Relaxed structures from a DFT study of CF4 adsorbed on a free sheet of graphene

They can include metastable forms and reference structures, such as a clean host or a free molecule. Learned potentials proposed many of the starting structures, and made any amorphous part.

A slab (C51F4), relaxed in r2SCAN+rVV10 with the first atom held:
55
Lattice="12.2736 0 0 -6.1368 10.6293 0 0 0 17" pbc="T T F"
C 0 0 5.001
C 2.455 0 5.016
C 4.909 0 5.021
C 7.364 0 5.012
C 9.819 0 4.998
C 0 1.417 5.001
C 2.455 1.417 5.016
C 4.91 1.417 5.021
C 7.364 1.417 5.009
C 9.819 1.417 4.993
C -1.227 2.126 4.997
C 1.227 2.126 5.012
C 3.682 2.126 5.021
C 6.137 2.126 5.017
C 8.591 2.126 5.001
C -1.227 3.543 5.007
C 1.227 3.543 5.017
C 3.682 3.543 5.022
C 6.137 3.543 5.019
C 8.592 3.543 5.009
C -2.455 4.252 5.012
C 0 4.252 5.016
C 2.455 4.252 5.022
C 4.909 4.252 5.023
C 7.364 4.252 5.017
C -2.455 5.669 5.02
C 0 5.669 5.021
C 2.455 5.669 5.023
C 4.91 5.669 5.022
C 7.364 5.669 5.021
C -3.682 6.378 5.021
C -1.227 6.378 5.022
C 1.227 6.378 5.023
C 3.682 6.378 5.022
C 6.137 6.378 5.021
C -3.682 7.795 5.021
C -1.227 7.795 5.024
C 1.227 7.795 5.021
C 3.682 7.795 5.017
C 6.137 7.795 5.016
C -4.909 8.503 5.016
C -2.455 8.503 5.022
C 0 8.504 5.022
C 2.455 8.504 5.016
C 4.909 8.504 5.012
C -4.909 9.921 5.011
C -2.455 9.921 5.021
C 0 9.921 5.02
C 2.455 9.921 5.008
C 4.909 9.921 5.002
F 8.708 0.828 8.038
F 10.872 0.81 8.038
F 9.806 2.692 8.029
C 9.796 1.446 8.476
F 9.796 1.452 9.799

A slab (C51F4), relaxed in r2SCAN+rVV10 with the first atom held:
55
Lattice="12.2736 0 0 -6.1368 10.6293 0 0 0 17" pbc="T T F"
C 0 0 5.001
C 2.454 0 5.004
C 4.909 0 5.015
C 7.364 0 5.017
C 9.819 0 5.011
C 0 1.417 5.009
C 2.455 1.417 5.011
C 4.909 1.417 5.016
C 7.364 1.417 5.018
C 9.819 1.417 5.014
C -1.228 2.126 5.014
C 1.227 2.126 5.012
C 3.682 2.126 5.015
C 6.137 2.126 5.018
C 8.591 2.126 5.017
C -1.228 3.543 5.016
C 1.227 3.543 5.016
C 3.682 3.543 5.016
C 6.137 3.543 5.016
C 8.591 3.543 5.016
C -2.455 4.252 5.016
C 0 4.252 5.017
C 2.454 4.252 5.016
C 4.909 4.252 5.015
C 7.364 4.252 5.014
C -2.455 5.669 5.013
C 0 5.669 5.017
C 2.455 5.669 5.016
C 4.909 5.669 5.01
C 7.364 5.669 5.008
C -3.682 6.378 5.006
C -1.228 6.378 5.015
C 1.227 6.378 5.017
C 3.682 6.378 5.012
C 6.137 6.378 5.003
C -3.682 7.795 4.999
C -1.228 7.795 5.014
C 1.227 7.795 5.017
C 3.682 7.795 5.009
C 6.136 7.795 4.994
C -4.91 8.504 4.991
C -2.455 8.504 5.007
C 0 8.504 5.016
C 2.455 8.504 5.014
C 4.909 8.504 5
C -4.91 9.921 4.995
C -2.455 9.921 5.008
C 0 9.921 5.017
C 2.455 9.921 5.014
C 4.91 9.921 5.003
F 7.274 7.268 8.041
F 6.199 9.145 8.005
F -3.912 9.137 8.06
C 7.267 8.519 8.475
F 7.233 8.525 9.798

A slab (C51F4), relaxed in r2SCAN+rVV10 with the first atom held:
55
Lattice="12.2736 0 0 -6.1368 10.6293 0 0 0 17" pbc="T T F"
C 0 0 5.001
C 2.455 0 5.02
C 4.909 0 5.033
C 7.364 0 5.031
C 9.819 0 5.015
C 0 1.417 5.001
C 2.455 1.417 5.02
C 4.909 1.417 5.033
C 7.364 1.417 5.029
C 9.819 1.417 5.01
C -1.227 2.126 5.001
C 1.227 2.126 5.011
C 3.682 2.126 5.029
C 6.137 2.126 5.034
C 8.592 2.126 5.02
C -1.227 3.543 5.004
C 1.227 3.543 5.016
C 3.682 3.543 5.031
C 6.137 3.543 5.034
C 8.592 3.543 5.02
C -2.455 4.252 5.013
C 0 4.252 5.011
C 2.455 4.252 5.027
C 4.909 4.252 5.034
C 7.364 4.252 5.029
C -2.455 5.669 5.022
C 0 5.669 5.022
C 2.455 5.669 5.031
C 4.909 5.669 5.033
C 7.364 5.669 5.029
C -3.682 6.377 5.027
C -1.227 6.377 5.025
C 1.227 6.377 5.03
C 3.682 6.378 5.032
C 6.137 6.378 5.03
C -3.682 7.795 5.027
C -1.227 7.795 5.032
C 1.227 7.795 5.033
C 3.682 7.795 5.028
C 6.137 7.795 5.023
C -4.909 8.503 5.02
C -2.455 8.503 5.029
C 0 8.503 5.034
C 2.455 8.503 5.03
C 4.909 8.503 5.02
C -4.909 9.921 5.012
C -2.455 9.921 5.029
C 0 9.921 5.034
C 2.455 9.921 5.026
C 4.91 9.921 5.01
F -0.147 2.903 8.045
F 9.963 2.897 8.044
F -1.234 4.774 8.048
C -1.231 3.524 8.486
F -1.232 3.522 9.809
